Relaxed structures: Fm-3m NaBr(100) on R-3m Ba2NF(10-14)

2 cells of NaBr(100) on 1 of Ba2NF(10-14), with [011] along [1-210]; the film is strained by −3.8% and −4.5% in the plane and +1.7% along its normal. The learned potential PET-MAD placed the film on the substrate, for up to three pairs of terminations. DFT then relaxed up to 6 Å on each side of the interface, with the rest of the substrate held and the rest of the film rigid, and the same atoms of each slab alone.

The interface (16 Ba, 14 Br, 8 F, 8 N and 14 Na atoms), relaxed in r2SCAN+rVV10:
60
Lattice="3.9768 0 0 0 8.0153 0 0 0 56" pbc="T T F"
Ba 0.005 0.511 7.318
Ba 3.97 4.147 7.544
F 2.002 6.34 7.506
N 1.993 2.205 7.666
F 0.005 0.23 10.113
Ba 1.984 2.364 10.208
N 0 4.272 10.228
Ba 1.987 6.12 10.332
Ba 0 4.276 13.031
F 1.988 2.158 13.112
N 1.988 6.165 13.112
Ba 0 0.039 13.192
N 0 0.123 15.934
F 0 4.131 15.934
Ba 1.988 6.249 15.854
Ba 1.988 2.012 16.015
Ba 0 0.207 18.677
N 1.988 2.096 18.757
Ba 0 3.985 18.837
F 1.988 6.104 18.757
Ba 1.988 2.18 21.5
F 0 0.061 21.58
N 0 4.069 21.58
Ba 1.988 5.958 21.66
Ba 0.002 4.134 24.331
N 1.996 6.014 24.421
F 1.996 2.011 24.54
Ba 0.007 7.896 24.502
F 0.024 3.917 27.109
N 0.021 0.013 27.18
Ba 1.992 6.063 27.17
Ba 1.999 1.815 27.3
Na 0.02 7.896 29.782
Br 2.011 1.888 30.59
Br 2.011 5.892 30.561
Na 0.023 3.9 30.823
Na 2.012 5.924 33.636
Br 0.024 7.884 33.607
Na 2.012 1.828 33.651
Br 0.024 3.876 33.664
Br 2.014 1.867 36.64
Na 0.025 3.87 36.64
Br 2.014 5.874 36.64
Na 0.025 7.878 36.64
Na 2.014 1.867 39.633
Br 0.025 3.87 39.633
Na 2.014 5.874 39.633
Br 0.025 7.878 39.633
Br 2.014 1.867 42.627
Na 0.025 3.87 42.627
Br 2.014 5.874 42.627
Na 0.025 7.878 42.627
Na 2.02 1.867 45.643
Br 0.03 3.869 45.6
Na 2.02 5.875 45.643
Br 0.03 7.877 45.6
Na 0.029 3.868 48.536
Na 0.029 7.876 48.536
Br 2.018 1.863 48.697
Br 2.018 5.871 48.697

The slab of R-3m Ba2NF(10-14) alone (16 Ba, 8 F and 8 N atoms), relaxed in r2SCAN+rVV10:
32
Lattice="3.9768 0 0 0 8.0153 0 0 0 33.6" pbc="T T F"
Ba 0.005 0.511 6.774
Ba 3.97 4.147 7
F 2.002 6.34 6.962
N 1.993 2.205 7.122
F 0.005 0.23 9.569
Ba 1.984 2.364 9.664
N 0 4.272 9.684
Ba 1.987 6.12 9.788
Ba 0 4.276 12.487
Ba 0 0.039 12.648
F 1.988 2.158 12.568
N 1.988 6.165 12.568
Ba 1.988 6.249 15.31
N 0 0.123 15.39
F 0 4.131 15.39
Ba 1.988 2.012 15.471
Ba 0 0.207 18.133
N 1.988 2.096 18.213
F 1.988 6.104 18.213
Ba 0 3.985 18.293
F 0 0.061 21.036
Ba 1.988 2.18 20.956
N 0 4.069 21.036
Ba 1.988 5.958 21.116
Ba 0.001 4.141 23.828
N 1.99 6.004 23.928
Ba 0.001 7.942 23.894
F 1.992 2.043 24.044
N 0.005 0.091 26.429
F 0.008 3.963 26.586
Ba 1.988 6.158 26.586
Ba 1.994 1.789 26.78

The strained slab of Fm-3m NaBr(100) alone (14 Br and 14 Na atoms), relaxed in r2SCAN+rVV10:
28
Lattice="3.9768 0 0 0 8.0153 0 0 0 32" pbc="T T F"
Br 2.021 1.845 6.942
Br 2.024 5.854 6.943
Na 0.034 3.85 7.107
Na 0.034 7.857 7.106
Na 2.016 1.846 9.974
Br 0.03 3.849 10.031
Na 2.016 5.854 9.977
Br 0.029 7.857 10.03
Br 2.019 1.849 13.001
Na 0.03 3.853 13.001
Br 2.019 5.856 13.001
Na 0.03 7.86 13.001
Na 2.019 1.849 15.995
Br 0.03 3.853 15.995
Na 2.019 5.856 15.995
Br 0.03 7.86 15.995
Br 2.019 1.849 18.988
Na 0.03 3.853 18.988
Br 2.019 5.856 18.988
Na 0.03 7.86 18.988
Na 2.025 1.85 22.005
Br 0.035 3.852 21.961
Na 2.025 5.857 22.005
Br 0.035 7.859 21.961
Na 0.035 3.85 24.898
Na 0.035 7.858 24.898
Br 2.023 1.845 25.058
Br 2.023 5.853 25.058
